Relaxed structures from a DFT study of these cases:
- the reaction InH* + F* + H2(g) → InH2* + HF(g) at a top In atom (originally bonded to 3 O and 3 F) on fluorinated bixbyite In2O3(111), with 3.4 F per nm²
- a top In atom (originally bonded to 3 O and 3 F) carrying 2 H (the surface has 2 F fewer) on fluorinated bixbyite In2O3(111), with 3.4 F per nm²
- a top In atom (originally bonded to 3 O and 3 F) carrying 1 H (the surface has 1 F fewer) on fluorinated bixbyite In2O3(111), with 3.4 F per nm²
- gaseous InH2F
- the reaction In* + 3 F* + 2 H2(g) → In vacancy + InH2F(g) + 2 HF(g) at a top In atom (originally bonded to 3 O and 3 F) on fluorinated bixbyite In2O3(111), with 3.4 F per nm²
- the reaction In* + 3 F* → In vacancy + InF3(g) at a top In atom (originally bonded to 3 O and 3 F) on fluorinated bixbyite In2O3(111), with 3.4 F per nm²
- the reaction InH2* + F* → In vacancy + InH2F(g) at a top In atom (originally bonded to 3 O and 3 F) on fluorinated bixbyite In2O3(111), with 3.4 F per nm²

They can include metastable forms and reference structures, such as a clean host or a free molecule. Learned potentials proposed many of the starting structures, and made any amorphous part.

A slab (10 F, 2 H, 48 In and 66 O atoms), relaxed in r2SCAN+rVV10 with the first 43 atoms held:
126
Lattice="14.3236 0 0 -7.1618 12.4046 0 0 0 27.5" pbc="T T F"
F 4.151 0.143 6.001
F 12.12 3.526 6
F 5.206 8.733 6
F -0.077 6.39 6.285
F 1.662 9.144 6.285
F -1.592 9.274 6.285
O 3.451 6.006 6.653
O -3.689 6.41 6.653
O 0.23 12.391 6.653
O 8.844 3.03 6.839
O 5.36 3.228 6.839
O 7.274 6.145 6.839
O 10.521 0.148 6.889
O 2.026 3.216 6.889
O 8.93 9.039 6.889
In -1.907 5.341 7.19
In 3.485 8.084 7.189
In -1.586 11.382 7.19
In 3.672 1.929 7.34
In 7.034 1.99 7.258
In 10.812 2.217 7.339
In 9.079 5.097 7.258
In 5.366 5.315 7.258
In 6.993 8.256 7.339
In -0.003 8.269 7.433
In 1.715 5.209 7.535
In -3.512 8.311 7.535
In 1.789 11.287 7.535
In 0.351 2.24 7.654
In -5.401 10.977 7.653
In 5.042 11.591 7.654
O 1.878 0.639 7.798
O 12.827 1.309 7.797
O 6.772 10.455 7.797
O -0.246 4.362 8.107
O 3.502 10.012 8.106
O -3.265 10.432 8.107
O 5.278 0.785 8.201
O 11.001 4.179 8.202
O 5.2 7.438 8.201
O -1.668 7.31 8.318
O 1.661 7.307 8.317
O -0.001 10.191 8.318
O 7.32 2.258 9.328
O 5.447 4.95 9.332
O 8.719 5.234 9.332
O 10.559 1.85 9.541
O 3.482 2.342 9.532
O 7.438 8.233 9.541
O 1.928 4.868 9.712
O -3.909 8.283 9.706
O 1.966 11.645 9.704
O 0.294 2.017 9.843
O -5.553 11.128 9.831
O 5.249 11.656 9.833
In 2.069 0.854 10.14
In 5.446 1.305 10.193
In 12.541 1.344 10.168
In 10.476 4.074 10.198
In 5.558 7.072 10.211
In 6.874 10.2 10.174
In 0.008 4.122 10.316
In -3.582 10.316 10.313
In 3.565 10.333 10.308
In 7.162 4.151 10.367
In 8.766 1.207 10.464
In 3.822 4.212 10.468
In 1.777 6.913 10.472
In 8.886 7.013 10.492
In -2.064 7.388 10.476
In 0.27 10.492 10.47
O -0.305 6.216 10.806
O 1.882 9.013 10.782
O -1.6 9.524 10.787
O -1.938 3.416 10.902
O 5.164 9.038 10.925
O -3.215 12.363 10.869
O 6.89 0.056 11.13
O 10.816 5.948 11.149
O 3.755 6.409 11.128
O 5.6 3.053 11.381
O 8.885 3.335 11.379
O 7.002 6.048 11.382
O 1.726 0.897 12.281
O 12.681 0.999 12.341
O 7.095 10.551 12.297
O 9.14 0.859 12.464
O 3.293 4.054 12.46
O 9.015 7.575 12.487
O -3.869 10.262 12.534
O 3.601 10.666 12.501
O 0.207 3.845 12.591
O 1.474 6.944 12.828
O -1.865 7.633 12.824
O 0.384 10.207 12.818
In 12.508 3.108 13.035
In -0.366 6.018 12.988
In 2.103 9.074 12.966
In -1.757 9.692 12.972
In -3.545 12.385 13.002
In 5.338 9.418 13.093
In 0.028 0.013 13.275
In 7.364 0.012 13.325
In 3.483 6.032 13.323
In 10.619 6.396 13.336
In 10.845 0.186 13.448
In 1.907 2.865 13.461
In 8.942 2.983 13.462
In 5.252 3.175 13.462
In 7.254 6.312 13.463
In 8.719 9.355 13.553
O -2.059 5.077 13.747
O 3.773 8.118 13.736
O -1.729 11.631 13.755
O 7.059 2.121 13.876
O 8.937 5.083 13.858
O 5.444 5.237 13.866
O 3.71 1.826 14.002
O 10.863 2.275 14.022
O 6.866 8.302 13.998
H 0.395 1.527 14.397
H -5.786 11.005 14.437
F 5.405 11.508 14.361
F 1.954 11.93 14.647
F 2.183 4.712 14.651
F -4.107 8.099 14.68

A slab (10 F, 2 H, 48 In and 66 O atoms), relaxed in r2SCAN+rVV10 with the first 43 atoms held:
126
Lattice="14.3236 0 0 -7.1618 12.4046 0 0 0 27.5" pbc="T T F"
F 4.151 0.143 6.001
F 12.12 3.526 6
F 5.206 8.733 6
F -0.077 6.39 6.285
F 1.662 9.144 6.285
F -1.592 9.274 6.285
O 3.451 6.006 6.653
O -3.689 6.41 6.653
O 0.23 12.391 6.653
O 8.844 3.03 6.839
O 5.36 3.228 6.839
O 7.274 6.145 6.839
O 10.521 0.148 6.889
O 2.026 3.216 6.889
O 8.93 9.039 6.889
In -1.907 5.341 7.19
In 3.485 8.084 7.189
In -1.586 11.382 7.19
In 3.672 1.929 7.34
In 7.034 1.99 7.258
In 10.812 2.217 7.339
In 9.079 5.097 7.258
In 5.366 5.315 7.258
In 6.993 8.256 7.339
In -0.003 8.269 7.433
In 1.715 5.209 7.535
In -3.512 8.311 7.535
In 1.789 11.287 7.535
In 0.351 2.24 7.654
In -5.401 10.977 7.653
In 5.042 11.591 7.654
O 1.878 0.639 7.798
O 12.827 1.309 7.797
O 6.772 10.455 7.797
O -0.246 4.362 8.107
O 3.502 10.012 8.106
O -3.265 10.432 8.107
O 5.278 0.785 8.201
O 11.001 4.179 8.202
O 5.2 7.438 8.201
O -1.668 7.31 8.318
O 1.661 7.307 8.317
O -0.001 10.191 8.318
O 7.32 2.258 9.328
O 5.446 4.95 9.332
O 8.719 5.235 9.332
O 10.558 1.85 9.541
O 3.482 2.342 9.533
O 7.437 8.232 9.54
O 1.928 4.868 9.712
O -3.908 8.283 9.706
O 1.967 11.645 9.704
O 0.294 2.017 9.843
O -5.553 11.127 9.831
O 5.249 11.656 9.833
In 2.069 0.853 10.139
In 5.445 1.305 10.194
In 12.541 1.345 10.167
In 10.475 4.074 10.198
In 5.556 7.071 10.21
In 6.874 10.199 10.173
In 0.008 4.123 10.318
In -3.581 10.316 10.314
In 3.566 10.334 10.308
In 7.162 4.151 10.367
In 8.765 1.207 10.464
In 3.821 4.211 10.47
In 1.777 6.913 10.472
In 8.885 7.013 10.492
In -2.064 7.388 10.476
In 0.27 10.492 10.47
O -0.305 6.218 10.806
O 1.884 9.013 10.783
O -1.599 9.524 10.787
O -1.939 3.416 10.901
O 5.164 9.037 10.925
O -3.214 12.362 10.869
O 6.89 0.057 11.13
O 10.816 5.948 11.148
O 3.755 6.407 11.13
O 5.599 3.054 11.381
O 8.884 3.335 11.378
O 7.002 6.048 11.382
O 1.726 0.894 12.28
O 12.683 1.001 12.342
O 7.094 10.549 12.296
O 9.141 0.859 12.464
O 3.289 4.051 12.462
O 9.015 7.576 12.486
O -3.868 10.262 12.536
O 3.604 10.667 12.503
O 0.206 3.849 12.589
O 1.474 6.944 12.829
O -1.865 7.634 12.826
O 0.386 10.208 12.818
In 12.508 3.11 13.034
In -0.366 6.019 12.989
In 2.104 9.074 12.966
In -1.754 9.693 12.973
In -3.544 12.384 13.002
In 5.339 9.416 13.092
In 0.029 0.013 13.271
In 7.365 0.013 13.325
In 3.481 6.029 13.325
In 10.618 6.397 13.337
In 10.846 0.187 13.45
In 1.903 2.863 13.467
In 8.941 2.984 13.462
In 5.25 3.173 13.463
In 7.253 6.311 13.463
In 8.719 9.354 13.553
O -2.06 5.079 13.747
O 3.774 8.117 13.736
O -1.727 11.631 13.755
O 7.059 2.122 13.875
O 8.937 5.084 13.858
O 5.444 5.235 13.866
O 3.71 1.824 14.003
O 10.863 2.277 14.021
O 6.866 8.301 13.999
H 0.41 1.543 14.392
H -5.788 11.007 14.436
F 5.411 11.518 14.363
F 1.956 11.932 14.648
F 2.181 4.714 14.654
F -4.112 8.097 14.682

A slab (10 F, 2 H, 48 In and 66 O atoms), relaxed in r2SCAN+rVV10 with the first 43 atoms held:
126
Lattice="14.3236 0 0 -7.1618 12.4046 0 0 0 27.5" pbc="T T F"
F 4.151 0.143 6.001
F 12.12 3.526 6
F 5.206 8.733 6
F -0.077 6.39 6.285
F 1.662 9.144 6.285
F -1.592 9.274 6.285
O 3.451 6.006 6.653
O -3.689 6.41 6.653
O 0.23 12.391 6.653
O 8.844 3.03 6.839
O 5.36 3.228 6.839
O 7.274 6.145 6.839
O 10.521 0.148 6.889
O 2.026 3.216 6.889
O 8.93 9.039 6.889
In -1.907 5.341 7.19
In 3.485 8.084 7.189
In -1.586 11.382 7.19
In 3.672 1.929 7.34
In 7.034 1.99 7.258
In 10.812 2.217 7.339
In 9.079 5.097 7.258
In 5.366 5.315 7.258
In 6.993 8.256 7.339
In -0.003 8.269 7.433
In 1.715 5.209 7.535
In -3.512 8.311 7.535
In 1.789 11.287 7.535
In 0.351 2.24 7.654
In -5.401 10.977 7.653
In 5.042 11.591 7.654
O 1.878 0.639 7.798
O 12.827 1.309 7.797
O 6.772 10.455 7.797
O -0.246 4.362 8.107
O 3.502 10.012 8.106
O -3.265 10.432 8.107
O 5.278 0.785 8.201
O 11.001 4.179 8.202
O 5.2 7.438 8.201
O -1.668 7.31 8.318
O 1.661 7.307 8.317
O -0.001 10.191 8.318
O 7.313 2.24 9.333
O 5.429 4.935 9.332
O 8.704 5.211 9.328
O 10.551 1.846 9.534
O 3.475 2.328 9.537
O 7.438 8.223 9.542
O 1.937 4.878 9.707
O -3.911 8.286 9.704
O 1.977 11.641 9.711
O 0.298 2.034 9.83
O -5.562 11.123 9.834
O 5.262 11.652 9.842
In 12.546 1.367 10.14
In 2.054 0.856 10.165
In 5.423 1.277 10.21
In 10.465 4.064 10.193
In 5.554 7.038 10.198
In 6.882 10.194 10.171
In 0.013 4.144 10.314
In -3.576 10.326 10.308
In 3.58 10.35 10.319
In 7.145 4.126 10.367
In 8.766 1.202 10.477
In 3.806 4.192 10.488
In 1.789 6.923 10.475
In 8.889 6.989 10.464
In -2.065 7.393 10.471
In 0.281 10.488 10.472
O -0.293 6.254 10.79
O 1.919 9.03 10.803
O -1.592 9.53 10.783
O -1.941 3.444 10.868
O 5.171 9.021 10.902
O -3.246 12.357 10.919
O 6.897 0.05 11.134
O 10.821 5.941 11.132
O 3.759 6.396 11.146
O 5.582 3.04 11.383
O 8.876 3.321 11.383
O 6.989 6.026 11.378
O 1.649 0.881 12.282
O 12.685 1.055 12.278
O 7.099 10.506 12.352
O 9.175 0.821 12.471
O 0.202 3.915 12.545
O 3.254 4.023 12.48
O 9.001 7.496 12.463
O -3.887 10.199 12.505
O 3.704 10.653 12.578
O 1.477 6.968 12.827
O -1.878 7.637 12.819
O 0.401 10.207 12.829
In -1.807 3.145 13.001
In -0.363 6.039 12.975
In 2.124 9.076 12.987
In 5.362 9.287 13.037
In -1.755 9.693 12.966
In -3.664 12.326 13.086
In 7.361 -0.001 13.328
In 14.294 0.045 13.274
In 3.468 5.997 13.335
In 10.621 6.378 13.326
In 8.726 9.309 13.448
In 10.893 0.208 13.49
In 1.859 2.868 13.532
In 8.946 2.961 13.465
In 5.227 3.128 13.463
In 7.261 6.257 13.461
O 3.785 8.08 13.749
O -1.76 11.619 13.735
O -2.056 5.096 13.754
O 7.062 2.098 13.867
O 8.949 5.057 13.873
O 5.445 5.2 13.859
O 3.691 1.8 14.002
O 10.881 2.305 14.008
O 6.909 8.276 14.016
H 0.495 1.82 14.403
F -5.539 11.344 14.362
H 5.524 11.983 14.375
F -4.16 8.14 14.647
F 2.189 4.774 14.674
F 1.969 11.933 14.662

A molecule (1 F, 2 H and 1 In atoms), relaxed in r2SCAN+rVV10:
4
pbc="F F F"
In -0.022 -0.12 -0.165
H 1.037 0.392 -1.394
H -1.204 -1.303 0.147
F 0.189 1.032 1.412

A molecule (2 F, 4 H and 2 In atoms), relaxed in r2SCAN+rVV10:
8
pbc="F F F"
In 1.2 0.11 -1.165
H 0.687 -0.711 -2.561
H 2.487 1.007 -0.512
F 0.541 -1.121 0.451
In -1.2 -0.11 1.165
H -0.666 0.717 2.55
H -2.499 -1.004 0.533
F -0.55 1.112 -0.462
